Relaxed point defects in PdTi2O6 (P42/mnm)

Each is one defect in a periodic cell, named by the atoms that it adds and removes. Nearby atoms may have rearranged, and its site needn't be the most stable one. Unless it was free, the lattice is the bulk crystal's, which may come from another functional.

One O vacancy (O59Pd10Ti20), relaxed in r2SCAN:
89
Lattice="4.5845 0 -9.0098 4.5845 4.5845 9.0098 4.5845 -9.1689 0" pbc="T T T"
Ti 6.864 -2.329 -7.516
O 8.365 -8.21 -7.397
O 5.536 -0.813 -7.399
O 7.761 -5.954 -6.05
O 5.959 -3.184 -6.044
Ti 4.391 -0.197 -5.978
Pd 6.805 2.216 -4.604
O 8.32 -8.257 -4.545
Pd 6.889 -6.869 -4.532
O 5.465 -5.472 -4.507
O 10.016 -5.486 -4.526
O 8.28 -3.691 -4.497
Pd 6.871 -2.295 -4.509
O 5.482 -0.857 -4.536
O 5.99 -7.78 -3.015
O 7.775 -5.984 -2.962
Ti 4.57 -4.556 -2.997
Ti 9.192 -4.615 -3.034
O 5.972 -3.186 -2.962
O 10.594 -3.212 -2.96
O 3.18 -1.405 -2.979
O 7.752 -1.397 -2.964
Ti 9.144 -0.011 -3.012
Ti 4.659 0.051 -2.966
O 5.977 1.395 -2.958
Ti 6.797 -6.934 -1.6
O 8.307 -3.664 -1.553
O 5.475 -5.493 -1.544
O 10.083 -5.466 -1.542
O 3.684 -3.693 -1.533
Ti 6.903 -2.327 -1.498
Ti 2.301 -2.232 -1.521
O 5.462 -0.913 -1.538
O 10.059 -0.908 -1.539
O 3.658 0.88 -1.548
O 8.258 0.877 -1.528
Ti 6.929 2.335 -1.536
O 7.81 -5.941 -0.078
Pd 4.622 -9.13 0.049
O 6.022 -7.726 0.035
O 3.163 -5.971 0.014
Pd 4.585 -4.596 0.005
Pd 9.206 -4.55 -0.008
O 6.002 -3.2 -0.003
O 10.622 -3.188 0.02
O 3.181 -1.433 0.02
O 7.759 -1.415 0.001
Pd 4.552 -0.019 0.003
Pd 9.166 -0.006 0.003
O 5.949 1.388 0.002
O 10.544 1.428 0.011
O 7.773 3.186 0.076
Ti 7.041 -6.715 1.339
Ti 6.798 2.205 1.418
O 10.044 -5.497 1.543
O 3.685 -3.697 1.538
O 8.278 -3.694 1.543
Ti 6.858 -2.277 1.498
Ti 11.48 -2.272 1.498
O 5.466 -0.907 1.531
O 8.251 0.876 1.547
O 5.498 -5.503 1.552
O 10.061 -0.9 1.55
O 3.653 0.901 1.55
O 7.72 -6.036 2.922
Ti 4.6 -4.583 3.013
Ti 9.165 -4.588 3.012
O 5.986 -3.196 2.965
O 10.572 -3.208 2.954
O 3.197 -1.427 2.964
O 7.763 -1.402 2.962
Ti 4.545 -0.01 3.029
Ti 9.16 -0.018 3.007
O 5.951 1.38 2.97
O 7.706 3.128 2.981
O 8.275 -3.722 4.504
Pd 6.879 -2.3 4.506
O 5.475 -0.899 4.518
O 3.678 0.832 4.492
O 8.259 0.87 4.514
Pd 6.827 2.259 4.528
O 5.433 3.67 4.512
Ti 9.126 -4.605 6.04
O 7.775 -1.397 6.042
O 5.943 1.402 6.072
O 7.868 -5.901 6.27
O 8.344 -3.604 7.513
Ti 6.891 -2.283 7.49
O 5.561 3.764 7.514
